Relaxed structures: F-43m ErNiSb(110) on P42/mnm TiO2(110)

2 cells of ErNiSb(110) on 3 of TiO2(110), with [001] along [1-10]; the film is strained by +3.8% and +0.4% in the plane and −1.0% along its normal. The learned potential PET-MAD placed the film on the substrate, for up to three pairs of terminations. DFT then relaxed up to 6 Å on each side of the interface, with the rest of the substrate held and the rest of the film rigid, and the same atoms of each slab alone.

The interface (20 Er, 20 Ni, 72 O, 20 Sb and 36 Ti atoms), relaxed in r2SCAN+rVV10:
168
Lattice="0 6.4877 0 -8.8722 0 0 0 0 53.76" pbc="T T F"
O -8.862 6.484 6.618
O -5.905 6.484 6.618
O -2.947 6.484 6.618
Ti -7.375 0.003 7.68
Ti -4.418 0.003 7.68
Ti -1.461 0.003 7.68
O -7.389 2.026 7.746
O -4.431 2.026 7.746
O -1.474 2.026 7.746
O -7.388 4.46 7.752
O -4.43 4.46 7.752
O -1.473 4.46 7.752
Ti -8.869 3.245 8.074
Ti -5.911 3.245 8.074
Ti -2.954 3.245 8.074
O -5.915 0.003 9.157
O -2.957 0.003 9.157
O 0 0.003 9.157
O -5.915 3.242 9.871
O -2.957 3.242 9.871
O 0 3.242 9.871
Ti -8.861 6.487 11.009
Ti -5.903 6.487 11.009
Ti -2.946 6.487 11.009
O -7.394 1.298 11.118
O -4.436 1.298 11.118
O -1.479 1.298 11.118
O -7.394 5.187 11.117
O -4.437 5.187 11.117
O -1.48 5.187 11.117
Ti -7.394 3.243 11.229
Ti -4.437 3.243 11.229
Ti -1.479 3.243 11.229
O -5.915 3.244 12.405
O -2.957 3.244 12.405
O 0 3.244 12.405
O -5.915 0 13.109
O -2.957 0 13.109
O 0 0 13.109
Ti -7.394 0 14.379
Ti -4.436 0 14.379
Ti -1.479 0 14.379
O -7.394 1.974 14.379
O -4.436 1.974 14.379
O -1.479 1.974 14.379
Ti -5.915 3.244 14.379
Ti -2.957 3.244 14.379
Ti 0 3.244 14.379
O -7.394 4.514 14.379
O -4.436 4.514 14.379
O -1.479 4.514 14.379
O -5.915 0 15.649
O -2.957 0 15.649
O 0 0 15.649
O -5.915 3.244 16.353
O -2.957 3.244 16.353
O 0 3.244 16.353
Ti -5.915 0 17.623
Ti -2.957 0 17.623
Ti 0 0 17.623
O -7.394 1.27 17.623
O -4.436 1.27 17.623
O -1.479 1.27 17.623
Ti -7.394 3.244 17.623
Ti -4.436 3.244 17.623
Ti -1.479 3.244 17.623
O -7.394 5.218 17.623
O -4.436 5.218 17.623
O -1.479 5.218 17.623
O -5.915 3.244 18.893
O -2.957 3.244 18.893
O 0 3.244 18.893
O -5.915 0 19.597
O -2.957 0 19.597
O 0 0 19.597
Ti -7.394 0.015 20.771
Ti -4.41 0.005 20.843
Ti -1.505 0.003 20.844
Ti -5.91 3.267 20.823
Ti -0.006 3.265 20.823
O -7.394 1.974 20.914
O -4.451 1.971 20.905
O -1.464 1.971 20.905
Ti -2.958 3.246 20.934
O -7.394 4.53 20.852
O -4.439 4.531 20.862
O -1.477 4.531 20.862
O -2.958 0.005 22.193
O -8.859 6.456 22.176
O -5.928 6.456 22.176
O -2.958 3.313 22.859
O -5.91 3.361 22.862
O -0.007 3.361 22.862
Ti -5.912 0.049 23.977
Ti -0.004 0.049 23.977
Ti -7.394 3.25 23.994
Ti -2.959 0.034 24.098
O -7.394 1.335 24.125
O -4.468 1.326 24.191
O -1.448 1.326 24.191
Ti -4.469 3.274 24.199
Ti -1.447 3.275 24.197
O -4.462 5.327 24.31
O -1.455 5.327 24.31
O -7.394 5.291 24.439
O -2.958 3.424 25.329
O -5.918 3.298 25.475
O 0 3.298 25.474
Er -7.397 4.092 26.896
Sb -2.963 0.68 27.201
Ni -5.249 2.241 27.302
Ni -0.676 2.241 27.305
Sb -7.399 0.774 27.352
Er -2.963 3.805 27.371
Er -5.156 0.663 29.403
Er -0.77 0.663 29.404
Sb -5.262 3.922 29.381
Sb -0.664 3.922 29.381
Ni -7.399 5.546 29.411
Ni -2.963 5.558 29.42
Sb -7.399 0.674 31.597
Sb -2.963 0.688 31.607
Ni -5.185 2.314 31.597
Ni -0.741 2.314 31.597
Er -7.399 3.912 31.6
Er -2.963 3.918 31.559
Er -5.181 0.676 33.771
Er -0.745 0.676 33.771
Sb -5.181 3.927 33.771
Sb -0.745 3.927 33.771
Ni -7.399 5.551 33.771
Ni -2.963 5.551 33.771
Sb -7.399 0.683 35.959
Sb -2.963 0.683 35.959
Ni -5.181 2.307 35.959
Ni -0.745 2.307 35.959
Er -7.399 3.92 35.959
Er -2.963 3.92 35.959
Er -5.181 0.676 38.147
Er -0.745 0.676 38.147
Sb -5.181 3.927 38.147
Sb -0.745 3.927 38.147
Ni -7.399 5.551 38.147
Ni -2.963 5.551 38.147
Sb -7.399 0.683 40.335
Sb -2.963 0.683 40.335
Ni -5.181 2.307 40.335
Ni -0.745 2.307 40.335
Er -7.399 3.92 40.335
Er -2.963 3.92 40.335
Er -5.181 0.676 42.523
Er -0.745 0.676 42.523
Sb -5.181 3.927 42.523
Sb -0.745 3.927 42.523
Ni -7.399 5.551 42.523
Ni -2.963 5.551 42.523
Er -7.399 3.917 44.747
Er -2.962 3.917 44.747
Sb -7.402 0.699 44.768
Sb -2.965 0.699 44.768
Ni -5.181 2.279 44.757
Ni -0.745 2.279 44.757
Ni -7.403 5.504 46.777
Ni -2.966 5.504 46.777
Er -5.184 0.724 46.983
Er -0.748 0.724 46.983
Sb -5.18 4.006 47.044
Sb -0.744 4.006 47.044

The strained slab of F-43m ErNiSb(110) alone (20 Er, 20 Ni and 20 Sb atoms), relaxed in r2SCAN+rVV10:
60
Lattice="0 6.4877 0 -8.8722 0 0 0 0 33.6" pbc="T T F"
Sb -7.403 0.807 6.907
Sb -2.967 0.807 6.907
Er -7.403 3.99 7.003
Er -2.967 3.99 7.003
Ni -5.185 2.363 7.202
Ni -0.749 2.363 7.202
Er -5.185 0.724 9.15
Er -0.749 0.724 9.15
Sb -5.185 4.013 9.152
Sb -0.749 4.013 9.152
Ni -7.403 5.542 9.157
Ni -2.967 5.542 9.157
Sb -7.403 0.743 11.345
Sb -2.967 0.743 11.345
Er -7.403 3.97 11.343
Er -2.967 3.97 11.343
Ni -5.185 2.378 11.356
Ni -0.749 2.378 11.356
Er -5.184 0.738 13.529
Er -0.748 0.738 13.529
Sb -5.185 3.988 13.529
Sb -0.749 3.988 13.529
Ni -7.402 5.613 13.529
Ni -2.966 5.613 13.529
Sb -7.403 0.744 15.717
Sb -2.967 0.744 15.717
Ni -5.184 2.369 15.717
Ni -0.748 2.369 15.717
Er -7.403 3.982 15.717
Er -2.966 3.982 15.717
Er -5.184 0.738 17.905
Er -0.748 0.738 17.905
Sb -5.185 3.988 17.905
Sb -0.749 3.988 17.905
Ni -7.402 5.613 17.905
Ni -2.966 5.613 17.905
Sb -7.403 0.744 20.093
Sb -2.967 0.744 20.093
Ni -5.184 2.369 20.093
Ni -0.748 2.369 20.093
Er -7.403 3.982 20.093
Er -2.966 3.982 20.093
Er -5.184 0.738 22.281
Er -0.748 0.738 22.281
Sb -5.185 3.988 22.281
Sb -0.749 3.988 22.281
Ni -7.402 5.613 22.281
Ni -2.966 5.613 22.281
Sb -7.405 0.76 24.526
Sb -2.969 0.76 24.526
Ni -5.185 2.34 24.514
Ni -0.749 2.34 24.514
Er -7.402 3.978 24.505
Er -2.966 3.978 24.505
Ni -7.406 5.565 26.535
Ni -2.97 5.565 26.535
Er -5.187 0.785 26.741
Er -0.751 0.785 26.741
Sb -5.184 4.067 26.802
Sb -0.748 4.067 26.802
